Relaxed structures from a DFT study of Fe on Ga's site in Ga2O3 (C2/m)

They can include metastable forms and reference structures, such as a clean host or a free molecule. Learned potentials proposed many of the starting structures, and made any amorphous part.

A periodic cell (FeGa67O102, charge +1, net moment 4 μB), relaxed in HSE06:
170
Lattice="-3.3664 -4.563 -11.2802 -1.3865 -12.168 5.6401 -10.8923 6.084 -5.6401" pbc="T T T"
Ga -13.566 1.522 -15.256
O -13.111 -4.558 -13.477
O -13.106 -1.52 -13.483
O -13.105 1.521 -13.482
Ga -10.202 -3.044 -12.939
Ga -10.199 -0.009 -12.943
O -9.209 -1.525 -12.651
O -9.217 -4.563 -12.631
Ga -13.447 -6.077 -12.316
Ga -13.437 -3.038 -12.321
Ga -13.435 0 -12.325
O -11.548 -6.083 -11.628
O -5.414 -4.57 -11.639
O -11.541 -3.047 -11.635
O -11.539 0.002 -11.645
O -13.609 -7.602 -10.902
O -7.463 -6.094 -10.909
O -13.6 -4.564 -10.907
O -7.464 -3.048 -10.912
O -13.595 -1.521 -10.915
Ga -11.713 -10.652 -10.233
Ga -11.719 -7.611 -10.233
Ga -5.567 -6.084 -10.246
Ga -11.703 -4.569 -10.227
Ga -5.582 -3.05 -10.226
Ga -11.698 -1.527 -10.231
Ga -11.702 1.519 -10.236
O -9.799 -7.63 -9.898
O -3.66 -6.085 -9.905
O -9.778 -4.588 -9.862
O -9.78 -1.529 -9.904
O -9.773 1.534 -9.931
Ga -8.804 -9.153 -9.654
Ga -8.812 -6.12 -9.638
Ga -8.797 -3.052 -9.602
Ga -8.803 0.001 -9.624
O -12.044 -12.17 -9.076
O -12.03 -9.125 -9.06
O -5.927 -7.607 -9.095
O -12.024 -6.098 -9.058
O -5.934 -4.577 -9.065
O -12.029 -3.051 -9.071
O -5.924 -1.524 -9.071
O -12.025 -0.001 -9.079
O -12.031 3.042 -9.083
O -8.336 -12.2 -7.867
O -8.351 -9.158 -7.87
O -8.393 -6.197 -7.789
O -8.351 -3.067 -7.82
O -8.347 0.001 -7.848
Ga -5.458 -13.684 -7.3
Ga -5.453 -10.641 -7.308
Ga -11.576 -9.148 -7.295
Ga -5.44 -7.602 -7.34
Ga -11.582 -6.078 -7.289
Ga -5.454 -4.561 -7.295
Ga -11.583 -3.043 -7.294
Ga -5.455 -1.521 -7.296
Ga -11.579 -0.001 -7.3
Ga -11.585 3.043 -7.303
O -4.473 -12.161 -7.002
O -10.58 -10.658 -7.015
O -4.473 -9.117 -7.002
O -10.529 -7.612 -6.998
O -4.471 -6.088 -7.004
O -10.587 -4.57 -6.998
O -4.467 -3.043 -7.008
O -10.594 -1.524 -7.006
O -10.595 1.524 -7.016
O -10.601 4.567 -7.014
Ga -8.685 -13.71 -6.691
Ga -8.67 -10.697 -6.733
Fe -8.683 -7.63 -6.683
Ga -2.548 -3.04 -6.69
Ga -8.684 -1.513 -6.683
Ga -8.685 1.525 -6.691
Ga -8.704 -4.533 -6.601
O -6.867 -7.603 -6.078
O -6.803 -13.688 -6.001
O -6.815 -10.623 -6.012
O -12.917 -9.117 -6.012
O -12.925 -6.096 -6.01
O -6.807 -4.576 -6
O -6.799 -1.523 -5.998
O -6.801 1.524 -6.008
O -8.847 -12.154 -5.289
O -8.857 -9.024 -5.325
O -2.702 -4.562 -5.279
O -2.707 -1.523 -5.279
O -8.849 0.004 -5.275
O -8.848 3.047 -5.281
O -8.848 -6.032 -5.23
O -8.851 -3.029 -5.25
Ga -6.969 -12.179 -4.593
Ga -6.947 -9.14 -4.585
Ga -13.105 -7.598 -4.592
Ga -6.974 -6.042 -4.554
Ga -6.955 -3.018 -4.575
Ga -6.96 0.007 -4.59
Ga -6.957 3.04 -4.597
O -5.057 -15.213 -4.263
O -5.06 -12.163 -4.27
O -5.048 -9.122 -4.291
O -11.184 -7.581 -4.288
O -5.056 -6.087 -4.291
O -11.192 -4.544 -4.264
O -5.044 -3.042 -4.273
O -11.187 -1.51 -4.264
O -5.045 -0.005 -4.273
O -11.184 1.527 -4.268
Ga -4.074 -13.688 -3.979
Ga -4.06 -10.647 -3.984
Ga -10.214 -9.098 -3.978
Ga -4.055 -7.602 -3.99
Ga -10.211 -6.06 -3.954
Ga -4.058 -4.566 -3.994
Ga -10.205 -3.026 -3.958
Ga -4.054 -1.523 -3.982
Ga -10.193 0.008 -3.977
Ga -10.189 3.044 -3.982
O -7.282 -7.604 -3.459
O -7.325 -10.64 -3.446
O -7.291 -4.535 -3.413
O -7.296 -1.507 -3.423
O -7.296 1.524 -3.433
O -3.606 -13.688 -2.207
O -3.598 -10.648 -2.212
O -9.73 -9.116 -2.216
O -3.597 -7.608 -2.218
O -9.736 -6.076 -2.19
O -3.599 -4.569 -2.221
O -9.742 -3.035 -2.187
O -3.598 -1.524 -2.205
O -3.595 1.508 -2.208
Ga -6.846 -10.645 -1.665
Ga -6.84 -7.605 -1.667
Ga -6.835 -4.555 -1.638
Ga -6.839 -1.517 -1.649
O -5.856 -12.164 -1.381
O -5.851 -9.127 -1.393
O -5.851 -6.084 -1.382
O -11.996 -4.558 -1.365
O -5.847 -3.036 -1.355
Ga -3.938 -12.167 -1.052
Ga -3.932 -9.128 -1.056
Ga -3.93 -6.089 -1.062
Ga -3.929 -3.05 -1.061
Ga -10.075 -7.601 -1.039
Ga -10.083 -4.557 -1.031
Ga -3.936 -0.006 -1.047
O -2.041 -9.13 -0.368
O -8.183 -7.604 -0.37
O -2.039 -6.086 -0.372
O -2.042 -3.045 -0.374
O -8.185 -4.56 -0.349
O -4.093 -7.61 0.348
O -4.093 -4.571 0.344
O -4.093 -10.654 0.357
O -10.236 -6.078 0.375
Ga -2.206 -7.602 1.043
Ga -2.2 -4.568 1.028
Ga -2.211 -10.638 1.05
O -6.429 -9.14 1.356
O -6.43 -6.104 1.362
Ga -5.438 -7.625 1.638
Ga -5.439 -10.657 1.655
O -2.542 -12.163 2.204
O -2.548 -9.119 2.204
O -2.55 -6.078 2.199
Ga -2.089 -12.165 3.982

A periodic cell (FeGa67O102, net moment 5 μB), relaxed in HSE06:
170
Lattice="-3.3664 -4.563 -11.2802 -1.3865 -12.168 5.6401 -10.8923 6.084 -5.6401" pbc="T T T"
Ga -13.561 1.52 -15.259
O -13.102 -4.565 -13.486
O -13.104 -1.521 -13.485
O -13.101 1.522 -13.484
Ga -10.204 -3.044 -12.94
Ga -10.204 -0.002 -12.94
O -9.215 -4.565 -12.652
O -9.217 -1.523 -12.65
Ga -13.441 -6.085 -12.328
Ga -13.439 -3.043 -12.327
Ga -13.438 0.001 -12.326
O -11.549 -6.086 -11.647
O -5.41 -4.563 -11.644
O -11.551 -3.042 -11.646
O -11.55 -0.001 -11.644
O -13.603 -7.606 -10.918
O -7.461 -6.084 -10.92
O -13.603 -4.564 -10.918
O -7.464 -3.044 -10.915
O -13.603 -1.521 -10.916
Ga -11.714 -10.651 -10.238
Ga -11.712 -7.606 -10.237
Ga -5.571 -6.085 -10.232
Ga -11.715 -4.561 -10.238
Ga -5.571 -3.043 -10.234
Ga -11.713 -1.52 -10.234
Ga -11.713 1.521 -10.232
O -9.796 -7.606 -9.905
O -3.656 -6.084 -9.909
O -9.801 -4.559 -9.917
O -9.799 -1.521 -9.91
O -9.8 1.52 -9.909
Ga -8.812 -9.134 -9.635
Ga -8.812 -6.078 -9.635
Ga -8.81 -3.04 -9.619
Ga -8.811 0 -9.62
O -12.05 -12.17 -9.075
O -12.053 -9.129 -9.082
O -5.908 -7.605 -9.071
O -12.053 -6.082 -9.082
O -5.906 -4.563 -9.076
O -12.05 -3.041 -9.076
O -5.908 -1.522 -9.075
O -12.05 0 -9.075
O -12.047 3.043 -9.074
O -8.347 -9.15 -7.861
O -8.347 -6.062 -7.861
O -8.355 -12.174 -7.843
O -8.355 -3.038 -7.844
O -8.352 0.002 -7.845
Ga -5.452 -13.689 -7.299
Ga -5.451 -10.649 -7.3
Ga -11.609 -9.132 -7.305
Ga -5.44 -7.605 -7.295
Ga -11.609 -6.079 -7.305
Ga -5.451 -4.562 -7.301
Ga -11.592 -3.041 -7.301
Ga -5.452 -1.521 -7.3
Ga -11.592 0 -7.3
Ga -11.59 3.042 -7.298
O -4.463 -12.169 -7.011
O -10.606 -10.646 -7.013
O -4.459 -9.13 -7.012
O -10.631 -7.605 -7.023
O -4.459 -6.08 -7.012
O -10.607 -4.565 -7.014
O -4.463 -3.041 -7.011
O -10.604 -1.52 -7.01
O -10.604 1.521 -7.01
O -10.603 4.563 -7.01
Ga -8.689 -13.693 -6.684
Ga -8.691 -10.657 -6.678
Fe -8.694 -7.606 -6.712
Ga -8.692 -4.554 -6.679
Ga -2.551 -3.042 -6.684
Ga -8.689 -1.517 -6.686
Ga -8.689 1.521 -6.685
O -6.796 -13.691 -6.003
O -6.796 -10.651 -6.005
O -12.941 -9.129 -6.001
O -6.772 -7.606 -5.989
O -12.941 -6.081 -6.001
O -6.796 -4.56 -6.006
O -6.797 -1.52 -6.005
O -6.797 1.521 -6.004
O -8.851 -12.173 -5.274
O -8.845 -9.153 -5.265
O -8.846 -6.058 -5.265
O -2.711 -4.563 -5.275
O -8.851 -3.037 -5.276
O -2.71 -1.521 -5.275
O -8.85 0.001 -5.276
O -8.85 3.041 -5.276
Ga -6.956 -12.169 -4.593
Ga -6.956 -9.127 -4.592
Ga -13.096 -7.605 -4.592
Ga -6.957 -6.084 -4.592
Ga -6.957 -3.042 -4.595
Ga -6.959 0 -4.595
Ga -6.959 3.041 -4.594
O -5.042 -15.211 -4.269
O -5.041 -12.17 -4.269
O -5.041 -9.129 -4.266
O -11.178 -7.605 -4.275
O -5.042 -6.083 -4.266
O -11.186 -4.561 -4.269
O -5.042 -3.041 -4.27
O -11.184 -1.521 -4.27
O -5.044 0 -4.269
O -11.183 1.521 -4.269
Ga -4.053 -13.691 -3.979
Ga -4.054 -10.649 -3.979
Ga -10.195 -9.129 -3.979
Ga -4.056 -7.606 -3.98
Ga -10.195 -6.08 -3.979
Ga -4.056 -4.563 -3.98
Ga -10.197 -3.042 -3.98
Ga -4.055 -1.521 -3.98
Ga -10.196 0 -3.98
Ga -10.194 3.042 -3.98
O -7.288 -10.651 -3.433
O -7.298 -7.605 -3.433
O -7.289 -4.56 -3.435
O -7.294 -1.521 -3.437
O -7.296 1.52 -3.435
O -3.596 -13.69 -2.203
O -3.597 -10.649 -2.203
O -9.74 -9.127 -2.203
O -3.598 -7.606 -2.204
O -9.74 -6.084 -2.204
O -3.596 -4.563 -2.205
O -9.738 -3.043 -2.206
O -3.596 -1.521 -2.206
O -3.598 1.519 -2.204
Ga -6.836 -10.647 -1.658
Ga -6.838 -7.605 -1.659
Ga -6.836 -4.562 -1.66
Ga -6.838 -1.522 -1.662
O -5.85 -12.169 -1.368
O -5.85 -9.126 -1.368
O -5.849 -6.084 -1.37
O -11.989 -4.563 -1.37
O -5.848 -3.041 -1.367
Ga -3.938 -12.169 -1.043
Ga -3.935 -9.126 -1.045
Ga -10.075 -7.605 -1.047
Ga -3.933 -6.085 -1.048
Ga -10.075 -4.563 -1.047
Ga -3.932 -3.042 -1.049
Ga -3.933 -0.001 -1.047
O -2.045 -9.125 -0.364
O -8.185 -7.606 -0.365
O -2.045 -6.084 -0.364
O -8.182 -4.563 -0.366
O -2.043 -3.042 -0.362
O -4.098 -10.646 0.366
O -4.097 -7.605 0.366
O -10.237 -6.086 0.363
O -4.095 -4.563 0.361
Ga -2.208 -10.646 1.048
Ga -2.206 -7.605 1.046
Ga -2.205 -4.563 1.048
O -6.432 -9.127 1.371
O -6.434 -6.09 1.365
Ga -5.444 -10.647 1.661
Ga -5.443 -7.607 1.662
O -2.541 -12.169 2.206
O -2.544 -9.125 2.206
O -2.541 -6.084 2.204
Ga -2.084 -12.168 3.981

A periodic cell (FeGa67O102, charge -1, net moment 4 μB), relaxed in HSE06:
170
Lattice="-3.3664 -4.563 -11.2802 -1.3865 -12.168 5.6401 -10.8923 6.084 -5.6401" pbc="T T T"
Ga -13.556 1.518 -15.26
O -13.103 -4.566 -13.49
O -13.107 -1.524 -13.487
O -13.1 1.518 -13.484
Ga -10.211 -3.047 -12.942
Ga -10.211 -0.005 -12.942
O -9.214 -4.563 -12.66
O -9.227 -1.528 -12.649
Ga -13.438 -6.089 -12.332
Ga -13.452 -3.045 -12.33
Ga -13.45 -0.003 -12.326
O -11.549 -6.087 -11.655
O -11.56 -3.042 -11.652
O -5.403 -4.561 -11.647
O -11.56 -0.008 -11.646
O -13.594 -7.608 -10.924
O -7.458 -6.08 -10.923
O -13.607 -4.562 -10.923
O -7.464 -3.049 -10.909
O -13.614 -1.522 -10.918
Ga -11.714 -10.654 -10.24
Ga -11.697 -7.607 -10.233
Ga -5.571 -6.082 -10.227
Ga -11.716 -4.559 -10.243
Ga -5.558 -3.037 -10.239
Ga -11.72 -1.519 -10.238
Ga -11.718 1.521 -10.235
O -9.784 -7.605 -9.9
O -3.651 -6.085 -9.915
O -9.81 -4.555 -9.94
O -9.807 -1.522 -9.912
O -9.813 1.511 -9.901
Ga -8.801 -9.141 -9.608
Ga -8.802 -6.069 -9.611
Ga -8.816 -3.044 -9.616
Ga -8.811 -0.004 -9.625
O -12.058 -12.176 -9.078
O -12.066 -9.136 -9.092
O -5.895 -7.604 -9.072
O -12.066 -6.076 -9.094
O -5.874 -4.551 -9.085
O -12.06 -3.037 -9.081
O -5.892 -1.521 -9.075
O -12.063 0 -9.078
O -12.047 3.046 -9.075
O -8.269 -9.257 -7.892
O -8.269 -5.956 -7.896
O -8.36 -12.198 -7.837
O -8.358 -3.014 -7.845
O -8.357 0.006 -7.847
Ga -5.448 -13.691 -7.299
Ga -5.457 -10.652 -7.3
Ga -11.611 -9.131 -7.312
Ga -5.467 -7.605 -7.284
Ga -11.609 -6.08 -7.314
Ga -5.454 -4.56 -7.302
Ga -11.596 -3.039 -7.306
Ga -5.444 -1.519 -7.299
Ga -11.598 0.002 -7.305
Ga -11.592 3.043 -7.3
O -4.457 -12.173 -7.017
O -10.62 -10.653 -7.017
O -4.465 -9.13 -7.02
O -10.674 -7.606 -7.041
O -4.463 -6.082 -7.02
O -10.618 -4.559 -7.022
O -4.454 -3.039 -7.014
O -10.611 -1.516 -7.015
O -10.608 1.52 -7.011
O -10.603 4.562 -7.011
Ga -8.694 -13.697 -6.673
Ga -8.686 -10.649 -6.686
Fe -8.694 -7.606 -6.707
Ga -8.683 -4.562 -6.691
Ga -2.549 -3.044 -6.681
Ga -8.691 -1.514 -6.684
Ga -8.691 1.522 -6.688
O -6.788 -13.704 -6.001
O -6.771 -10.688 -5.99
O -12.947 -9.138 -5.997
O -12.944 -6.072 -5.997
O -6.77 -4.524 -5.994
O -6.788 -1.504 -6.006
O -6.793 1.521 -6.004
O -6.734 -7.606 -5.94
O -8.849 -12.203 -5.27
O -2.717 -4.565 -5.275
O -8.845 -3.009 -5.279
O -2.703 -1.518 -5.273
O -8.851 0.006 -5.278
O -8.851 3.037 -5.276
O -8.832 -9.261 -5.232
O -8.831 -5.951 -5.235
Ga -6.948 -12.166 -4.595
Ga -6.971 -9.125 -4.598
Ga -13.081 -7.605 -4.598
Ga -6.972 -6.085 -4.6
Ga -6.95 -3.043 -4.6
Ga -6.953 -0.001 -4.599
Ga -6.961 3.039 -4.596
O -5.026 -15.208 -4.272
O -5.026 -12.178 -4.263
O -5.044 -9.133 -4.251
O -11.163 -7.607 -4.273
O -5.046 -6.077 -4.254
O -11.194 -4.558 -4.263
O -5.032 -3.029 -4.267
O -11.18 -1.525 -4.276
O -5.038 0.005 -4.266
O -11.182 1.519 -4.276
Ga -4.035 -13.692 -3.977
Ga -4.054 -10.649 -3.976
Ga -10.184 -9.143 -3.989
Ga -4.069 -7.604 -3.98
Ga -10.18 -6.074 -3.99
Ga -4.062 -4.559 -3.977
Ga -10.189 -3.046 -3.99
Ga -4.044 -1.513 -3.977
Ga -10.198 -0.003 -3.984
Ga -10.197 3.039 -3.981
O -7.265 -10.661 -3.421
O -7.319 -7.606 -3.422
O -7.266 -4.548 -3.425
O -7.288 -1.518 -3.439
O -7.297 1.517 -3.438
O -3.584 -13.691 -2.199
O -3.596 -10.646 -2.198
O -9.75 -9.13 -2.202
O -3.6 -7.603 -2.203
O -9.745 -6.084 -2.204
O -3.594 -4.557 -2.204
O -9.735 -3.044 -2.213
O -3.589 -1.519 -2.203
O -3.599 1.516 -2.198
Ga -6.826 -10.648 -1.651
Ga -6.839 -7.604 -1.66
Ga -6.825 -4.56 -1.656
Ga -6.834 -1.522 -1.664
O -5.839 -12.17 -1.357
O -5.848 -9.122 -1.357
O -5.845 -6.086 -1.369
O -11.985 -4.564 -1.371
O -5.842 -3.036 -1.362
Ga -10.075 -7.606 -1.054
Ga -10.068 -4.563 -1.051
Ga -3.93 -12.168 -1.039
Ga -3.936 -9.121 -1.042
Ga -3.934 -6.08 -1.044
Ga -3.93 -3.039 -1.039
Ga -3.933 -0.003 -1.038
O -2.047 -9.12 -0.365
O -8.188 -7.611 -0.367
O -2.046 -6.084 -0.368
O -8.178 -4.562 -0.37
O -2.039 -3.04 -0.361
O -4.099 -10.64 0.372
O -4.098 -7.603 0.372
O -10.236 -6.09 0.359
O -4.093 -4.562 0.357
Ga -2.206 -10.647 1.048
Ga -2.203 -7.609 1.043
Ga -2.209 -4.563 1.054
O -6.442 -6.093 1.346
O -6.434 -9.126 1.374
Ga -5.442 -10.641 1.668
Ga -5.446 -7.602 1.67
O -2.538 -12.172 2.205
O -2.544 -9.127 2.207
O -2.515 -6.095 2.197
Ga -2.081 -12.168 3.979

A periodic cell (FeGa67O102, charge +1, net moment 4 μB), relaxed in DD-r2SCAN (26.5% exact exchange):
170
Lattice="-3.3153 -4.5262 -11.2031 -1.3831 -12.0698 5.6015 -10.7797 6.0349 -5.6015" pbc="T T T"
Ga -13.407 1.509 -15.151
O -12.956 -4.522 -13.386
O -12.952 -1.508 -13.391
O -12.95 1.509 -13.39
Ga -10.088 -3.019 -12.851
Ga -10.085 -0.008 -12.854
O -9.098 -1.513 -12.568
O -9.106 -4.527 -12.549
Ga -13.297 -6.029 -12.232
Ga -13.287 -3.015 -12.236
Ga -13.284 0.001 -12.24
O -5.34 -4.533 -11.556
O -11.41 -3.023 -11.553
O -11.408 0.002 -11.561
O -11.416 -6.034 -11.546
O -13.464 -7.541 -10.832
O -7.377 -6.044 -10.839
O -13.455 -4.527 -10.837
O -7.377 -3.023 -10.841
O -13.45 -1.508 -10.844
Ga -11.586 -10.566 -10.163
Ga -11.592 -7.549 -10.164
Ga -5.499 -6.036 -10.176
Ga -11.578 -4.531 -10.159
Ga -5.513 -3.026 -10.157
Ga -11.572 -1.513 -10.161
Ga -11.577 1.507 -10.166
O -9.667 1.52 -9.859
O -9.691 -7.567 -9.827
O -3.611 -6.036 -9.834
O -9.673 -4.549 -9.796
O -9.674 -1.516 -9.835
Ga -8.7 -9.078 -9.584
Ga -8.708 -6.068 -9.572
Ga -8.698 0.001 -9.557
Ga -8.694 -3.026 -9.539
O -11.923 -12.072 -9.013
O -11.91 -9.051 -9
O -5.864 -7.546 -9.031
O -11.905 -6.048 -8.998
O -5.87 -4.541 -9.003
O -11.91 -3.025 -9.009
O -5.861 -1.513 -9.009
O -11.906 -0.001 -9.016
O -11.91 3.017 -9.02
O -8.236 -12.1 -7.812
O -8.251 -9.083 -7.814
O -8.251 -3.04 -7.77
O -8.247 0.001 -7.794
O -8.288 -6.132 -7.741
Ga -5.398 -13.575 -7.25
Ga -5.394 -10.557 -7.257
Ga -5.377 -7.541 -7.29
Ga -11.463 -0.001 -7.25
Ga -11.469 3.019 -7.253
Ga -11.462 -9.073 -7.247
Ga -11.469 -6.027 -7.241
Ga -5.395 -4.524 -7.245
Ga -11.467 -3.017 -7.245
Ga -5.396 -1.509 -7.247
O -4.416 -12.064 -6.957
O -10.468 -10.57 -6.969
O -4.416 -9.045 -6.956
O -10.424 -7.547 -6.956
O -4.413 -6.038 -6.959
O -10.476 -4.532 -6.954
O -4.411 -3.018 -6.963
O -10.481 -1.511 -6.961
O -10.481 1.511 -6.97
O -10.487 4.53 -6.969
Ga -8.576 -10.609 -6.684
Ga -8.59 -13.599 -6.645
Fe -8.59 -7.565 -6.63
Ga -8.608 -4.497 -6.565
Ga -2.511 -3.015 -6.643
Ga -8.59 -1.501 -6.637
Ga -8.59 1.512 -6.643
O -6.726 -13.578 -5.957
O -6.737 -10.538 -5.966
O -12.784 -9.043 -5.967
O -6.783 -7.54 -6.029
O -12.792 -6.045 -5.964
O -6.73 -4.539 -5.955
O -6.723 -1.511 -5.954
O -6.724 1.511 -5.962
O -8.757 -12.057 -5.256
O -8.766 -8.959 -5.285
O -8.759 -5.991 -5.203
O -2.67 -4.525 -5.246
O -8.761 -3.007 -5.22
O -2.676 -1.511 -5.246
O -8.759 0.004 -5.242
O -8.758 3.022 -5.248
Ga -6.896 -12.081 -4.562
Ga -12.975 -7.537 -4.561
Ga -6.889 0.007 -4.559
Ga -6.885 3.016 -4.565
Ga -6.874 -9.069 -4.549
Ga -6.899 -5.994 -4.524
Ga -6.884 -2.995 -4.546
O -4.994 -9.048 -4.258
O -11.072 -7.522 -4.256
O -5.002 -6.039 -4.259
O -5.004 -15.091 -4.231
O -5.007 -12.064 -4.237
O -11.08 -4.509 -4.233
O -4.992 -3.019 -4.241
O -11.076 -1.498 -4.232
O -4.993 -0.005 -4.241
O -11.074 1.514 -4.235
Ga -4.024 -13.578 -3.951
Ga -4.009 -10.562 -3.956
Ga -4.003 -7.541 -3.961
Ga -4.008 -4.53 -3.965
Ga -4.005 -1.511 -3.954
Ga -10.082 3.019 -3.953
Ga -10.106 -9.028 -3.947
Ga -10.103 -6.013 -3.927
Ga -10.096 -3.003 -3.933
Ga -10.085 0.007 -3.949
O -7.257 -10.556 -3.42
O -7.215 -7.543 -3.435
O -7.226 -4.5 -3.391
O -7.23 -1.496 -3.401
O -7.23 1.512 -3.409
O -3.56 -13.577 -2.192
O -3.552 -10.562 -2.196
O -9.626 -9.043 -2.199
O -3.551 -7.547 -2.202
O -9.631 -6.028 -2.176
O -3.554 -4.533 -2.204
O -9.638 -3.012 -2.174
O -3.552 -1.512 -2.191
O -3.549 1.496 -2.193
Ga -6.784 -10.561 -1.652
Ga -6.778 -7.544 -1.655
Ga -6.773 -4.519 -1.628
Ga -6.777 -1.506 -1.64
O -5.796 -12.067 -1.374
O -5.791 -9.054 -1.385
O -5.792 -6.036 -1.375
O -11.877 -4.523 -1.359
O -5.788 -3.012 -1.349
Ga -3.891 -6.04 -1.053
Ga -3.889 -3.025 -1.052
Ga -3.898 -12.07 -1.044
Ga -3.893 -9.054 -1.047
Ga -9.977 -7.54 -1.03
Ga -9.984 -4.521 -1.025
Ga -3.896 -0.006 -1.04
O -2.019 -9.056 -0.361
O -8.102 -7.543 -0.363
O -2.018 -6.037 -0.365
O -2.021 -3.02 -0.367
O -8.105 -4.523 -0.344
O -4.058 -7.548 0.343
O -4.058 -4.534 0.34
O -4.058 -10.568 0.351
O -10.143 -6.03 0.368
Ga -2.194 -10.553 1.042
Ga -2.189 -7.541 1.036
Ga -2.184 -4.531 1.022
O -6.373 -9.066 1.351
O -6.374 -6.054 1.357
Ga -5.386 -10.571 1.645
Ga -5.386 -7.563 1.629
O -2.53 -12.065 2.19
O -2.535 -9.046 2.19
O -2.537 -6.03 2.186
Ga -2.081 -12.067 3.955

A periodic cell (FeGa67O102, net moment 5 μB), relaxed in DD-r2SCAN (26.5% exact exchange):
170
Lattice="-3.3153 -4.5262 -11.2031 -1.3831 -12.0698 5.6015 -10.7797 6.0349 -5.6015" pbc="T T T"
Ga -13.402 1.508 -15.154
O -12.947 -4.527 -13.394
O -12.95 -1.509 -13.393
O -12.946 1.51 -13.392
Ga -10.091 -3.019 -12.852
Ga -10.091 -0.002 -12.852
O -9.105 -4.527 -12.568
O -9.106 -1.511 -12.566
Ga -13.291 -6.036 -12.243
Ga -13.29 -3.018 -12.243
Ga -13.289 0.001 -12.241
O -11.417 -6.036 -11.563
O -5.336 -4.526 -11.56
O -11.419 -3.017 -11.562
O -11.418 -0.001 -11.561
O -13.458 -7.545 -10.847
O -7.375 -6.035 -10.848
O -13.458 -4.527 -10.847
O -7.377 -3.019 -10.844
O -13.459 -1.509 -10.846
Ga -11.588 -10.565 -10.168
Ga -11.586 -7.544 -10.167
Ga -5.503 -6.035 -10.162
Ga -11.588 -4.523 -10.168
Ga -5.502 -3.018 -10.165
Ga -11.587 -1.508 -10.164
Ga -11.587 1.509 -10.163
O -9.689 -7.544 -9.834
O -3.607 -6.035 -9.839
O -9.694 -4.521 -9.846
O -9.691 -1.508 -9.839
O -9.693 1.507 -9.838
Ga -8.708 -9.06 -9.567
Ga -8.708 -6.028 -9.568
Ga -8.705 -3.015 -9.554
Ga -8.706 0 -9.553
O -11.929 -12.072 -9.013
O -11.933 -9.056 -9.02
O -5.844 -7.543 -9.008
O -11.933 -6.032 -9.02
O -5.842 -4.525 -9.014
O -11.929 -3.016 -9.014
O -5.845 -1.509 -9.013
O -11.929 0 -9.012
O -11.926 3.019 -9.011
O -8.255 -12.076 -7.79
O -8.244 -9.08 -7.808
O -8.244 -6.008 -7.809
O -8.255 -3.011 -7.791
O -8.252 0.002 -7.791
Ga -5.393 -10.562 -7.25
Ga -11.493 -9.059 -7.256
Ga -11.493 -6.028 -7.256
Ga -5.393 -4.525 -7.251
Ga -11.475 -3.016 -7.251
Ga -5.393 -1.508 -7.25
Ga -11.475 0.001 -7.25
Ga -5.392 -13.579 -7.25
Ga -5.38 -7.543 -7.246
Ga -11.474 3.018 -7.249
O -4.406 -12.071 -6.966
O -10.492 -10.56 -6.968
O -4.403 -9.056 -6.966
O -10.521 -7.544 -6.978
O -4.402 -6.03 -6.966
O -10.493 -4.528 -6.969
O -4.407 -3.016 -6.965
O -10.49 -1.507 -6.965
O -10.49 1.509 -6.964
O -10.489 4.526 -6.965
Fe -8.599 -7.544 -6.658
Ga -8.594 -13.583 -6.638
Ga -8.596 -10.572 -6.634
Ga -8.596 -4.515 -6.635
Ga -2.514 -3.017 -6.637
Ga -8.594 -1.504 -6.639
Ga -8.594 1.51 -6.639
O -6.719 -13.58 -5.958
O -6.718 -10.566 -5.959
O -12.807 -9.055 -5.956
O -12.807 -6.031 -5.955
O -6.719 -4.522 -5.96
O -6.72 -1.507 -5.96
O -6.72 1.509 -5.959
O -6.692 -7.544 -5.943
O -8.76 -12.075 -5.242
O -8.756 -9.078 -5.231
O -8.756 -6.009 -5.232
O -2.679 -4.526 -5.243
O -8.761 -3.013 -5.244
O -2.678 -1.508 -5.242
O -8.76 0.001 -5.244
O -8.76 3.017 -5.243
Ga -6.884 -12.071 -4.562
Ga -6.883 -9.054 -4.559
Ga -12.967 -7.543 -4.562
Ga -6.884 -6.034 -4.56
Ga -6.885 -3.017 -4.564
Ga -6.887 0 -4.563
Ga -6.888 3.016 -4.563
O -4.989 -15.087 -4.237
O -4.988 -12.072 -4.237
O -4.988 -9.055 -4.233
O -11.068 -7.543 -4.243
O -4.989 -6.034 -4.233
O -11.076 -4.524 -4.237
O -4.99 -3.016 -4.238
O -11.073 -1.508 -4.238
O -4.992 0 -4.237
O -11.072 1.509 -4.237
Ga -4.003 -13.58 -3.951
Ga -4.003 -10.563 -3.951
Ga -10.088 -9.056 -3.95
Ga -4.006 -7.544 -3.952
Ga -10.088 -6.031 -3.95
Ga -4.005 -4.525 -3.952
Ga -10.089 -3.017 -3.953
Ga -4.006 -1.508 -3.952
Ga -10.088 0 -3.952
Ga -10.087 3.017 -3.952
O -7.222 -10.565 -3.409
O -7.231 -7.544 -3.409
O -7.222 -4.522 -3.41
O -7.228 -1.509 -3.413
O -7.229 1.508 -3.411
O -3.55 -13.579 -2.188
O -3.551 -10.563 -2.188
O -9.636 -9.053 -2.188
O -3.552 -7.544 -2.189
O -9.636 -6.034 -2.188
O -3.55 -4.525 -2.19
O -9.634 -3.018 -2.191
O -3.551 -1.509 -2.191
O -3.552 1.507 -2.189
Ga -6.775 -1.509 -1.651
Ga -6.774 -10.561 -1.646
Ga -6.775 -7.543 -1.648
Ga -6.773 -4.525 -1.649
O -5.79 -12.071 -1.361
O -5.79 -9.052 -1.361
O -5.789 -6.034 -1.363
O -11.872 -4.526 -1.363
O -5.789 -3.016 -1.36
Ga -3.897 -12.07 -1.035
Ga -3.895 -9.052 -1.038
Ga -9.977 -7.544 -1.038
Ga -3.893 -6.035 -1.04
Ga -9.976 -4.526 -1.038
Ga -3.892 -3.017 -1.04
Ga -3.893 -0.001 -1.039
O -2.023 -9.051 -0.358
O -8.104 -7.545 -0.358
O -2.022 -6.034 -0.358
O -8.102 -4.526 -0.359
O -2.021 -3.017 -0.355
O -4.063 -10.559 0.36
O -4.062 -7.543 0.359
O -10.144 -6.036 0.357
O -4.06 -4.526 0.355
Ga -2.191 -10.56 1.041
Ga -2.189 -7.543 1.038
Ga -2.188 -4.526 1.041
O -6.376 -9.053 1.365
O -6.379 -6.041 1.358
Ga -5.39 -10.561 1.65
Ga -5.39 -7.546 1.65
O -2.529 -12.07 2.191
O -2.532 -9.051 2.191
O -2.528 -6.035 2.19
Ga -2.077 -12.07 3.954
